Relaxed structures: P21/c HfO2(10-1) on Pna21 MgGeN2(100)

1 cell of HfO2(10-1) on 1 of MgGeN2(100), with [010] along [001]; the film is strained by −0.2% and −1.6% in the plane and +0.9% along its normal. The learned potential PET-MAD placed the film on the substrate, for up to three pairs of terminations. DFT then relaxed up to 6 Å on each side of the interface, with the rest of the substrate held and the rest of the film rigid, and the same atoms of each slab alone.

The interface (14 Ge, 20 Hf, 14 Mg, 28 N and 40 O atoms), relaxed in r2SCAN+rVV10:
116
Lattice="5.1618 0 0 0 6.5931 0 0 0 51.84" pbc="T T F"
N 0.492 5.69 6.614
Mg 2.482 5.778 6.709
N 0.689 2.592 6.907
Ge 2.422 2.523 7.136
N 3.291 4.041 7.47
Ge 0.016 4.23 7.497
Mg 5.158 0.777 7.553
N 3.08 0.938 7.701
N 0.474 4.229 9.366
Ge 2.527 0.809 9.54
Mg 2.58 4.145 9.494
N 0.685 0.701 9.576
N 3.282 5.895 10.25
Ge 5.144 5.75 10.307
N 3.063 2.346 10.447
Mg 5.161 2.481 10.361
N 0.488 5.648 12.103
Ge 2.541 2.467 12.248
Mg 2.58 5.781 12.186
N 0.681 2.59 12.323
N 3.262 4.004 12.983
Mg 0 0.812 13.12
Ge 5.122 4.126 13.058
N 3.069 0.945 13.203
N 0.488 4.242 14.848
Mg 2.58 4.109 14.931
Ge 2.541 0.83 14.993
N 0.681 0.707 15.068
N 3.262 5.886 15.728
Ge 5.122 5.763 15.803
N 3.069 2.351 15.948
Mg 0 2.484 15.865
N 0.488 5.648 17.594
Ge 2.541 2.467 17.738
Mg 2.58 5.781 17.677
N 0.681 2.59 17.814
N 3.262 4.004 18.473
Ge 5.122 4.126 18.548
Mg 0 0.812 18.61
N 3.069 0.945 18.693
N 0.493 4.254 20.327
Mg 2.581 4.097 20.411
N 0.684 0.726 20.549
Ge 2.544 0.825 20.5
N 3.248 5.864 21.217
Ge 5.106 5.779 21.26
Mg 0.031 2.504 21.354
N 3.102 2.357 21.468
N 0.456 5.679 23.023
Mg 2.568 5.615 23.206
Ge 2.609 2.381 23.281
N 0.757 2.614 23.304
Ge 0.116 4.174 24.049
N 2.975 0.771 24.121
Mg 5.095 0.859 24.079
N 3.418 3.87 24.209
O 1.137 4.836 25.402
Hf 2.512 0.547 26.131
O 1.309 2.236 26.129
O 3.848 1.982 26.428
Hf 2.675 3.758 26.389
O 3.614 5.58 26.764
O 0.913 0.149 27.377
Hf 0.187 2.089 27.909
O 1.254 4.009 28.058
O 3.86 3.605 28.343
Hf 4.927 5.47 28.455
O 4.147 0.762 28.971
O 1.648 1.869 29.343
Hf 2.342 3.773 29.92
O 1.286 5.715 30.048
O 3.814 5.263 30.34
Hf 2.762 0.594 30.48
O 3.406 2.5 31.121
O 0.825 3.568 31.284
Hf 0.197 5.481 31.917
O 1.231 0.832 32.056
O 3.885 0.357 32.338
Hf 4.919 2.302 32.479
O 4.292 4.215 33.114
O 1.711 5.282 33.277
Hf 2.339 0.601 33.91
O 1.306 2.545 34.049
O 3.813 2.071 34.331
Hf 2.778 4.015 34.471
O 3.406 5.929 35.105
O 0.825 0.403 35.268
Hf 0.197 2.316 35.901
O 1.231 4.261 36.04
O 3.885 3.785 36.322
Hf 4.919 5.73 36.463
O 4.292 1.05 37.097
O 1.711 2.117 37.261
Hf 2.339 4.03 37.894
O 1.306 5.974 38.033
O 3.813 5.5 38.315
Hf 2.778 0.851 38.455
O 3.406 2.764 39.089
O 0.825 3.832 39.252
Hf 0.193 5.723 39.917
O 1.234 1.086 40.024
O 3.896 0.634 40.31
Hf 4.919 2.591 40.463
O 4.261 4.456 41.108
O 1.683 5.531 41.307
Hf 2.348 0.864 41.831
O 1.304 2.776 42.031
O 3.826 2.315 42.391
Hf 2.727 4.264 42.595
O 3.476 6.211 43.038
O 0.955 0.639 43.259
Hf 0.08 2.572 43.895
O 1.218 4.383 44.094
O 3.915 4.064 44.319
Hf 4.966 5.968 44.288
O 4.738 1.135 45.234

The strained slab of P21/c HfO2(10-1) alone (20 Hf and 40 O atoms), relaxed in r2SCAN+rVV10:
60
Lattice="5.1618 0 0 0 6.5931 0 0 0 33.6" pbc="T T F"
O 2.283 5.197 6.763
Hf 2.393 0.362 7.726
O 1.351 2.282 7.698
O 3.805 1.936 7.925
Hf 2.671 3.761 8.124
O 0.805 0.101 8.875
O 3.379 5.736 8.927
Hf 0.155 2.066 9.414
O 1.238 4.011 9.62
O 3.904 3.557 9.953
Hf 4.942 5.475 10.172
O 4.35 0.818 10.763
O 1.743 1.856 10.844
Hf 2.358 3.738 11.532
O 1.332 5.698 11.672
O 3.823 5.235 11.979
Hf 2.796 0.602 12.073
O 3.422 2.501 12.736
O 0.841 3.569 12.899
Hf 0.214 5.482 13.533
O 1.247 0.833 13.671
O 3.901 0.357 13.953
Hf 4.936 2.303 14.094
O 4.308 4.215 14.729
O 1.727 5.283 14.892
Hf 2.356 0.602 15.525
O 1.323 2.546 15.664
O 3.829 2.072 15.946
Hf 2.795 4.016 16.086
O 3.422 5.93 16.72
O 0.841 0.404 16.883
Hf 0.214 2.317 17.517
O 1.247 4.262 17.655
O 3.901 3.786 17.937
Hf 4.936 5.731 18.078
O 4.308 1.051 18.713
O 1.727 2.118 18.876
Hf 2.356 4.03 19.509
O 1.323 5.975 19.648
O 3.829 5.5 19.93
Hf 2.795 0.851 20.07
O 3.422 2.765 20.704
O 0.841 3.832 20.867
Hf 0.21 5.724 21.532
O 1.25 1.087 21.639
O 3.912 0.635 21.925
Hf 4.935 2.592 22.078
O 4.277 4.457 22.723
O 1.699 5.532 22.922
Hf 2.364 0.865 23.446
O 1.32 2.776 23.646
O 3.842 2.316 24.006
Hf 2.743 4.265 24.21
O 3.493 6.212 24.653
O 0.971 0.64 24.874
Hf 0.096 2.573 25.51
O 1.234 4.384 25.709
O 3.932 4.064 25.934
Hf 4.982 5.969 25.903
O 4.755 1.136 26.85
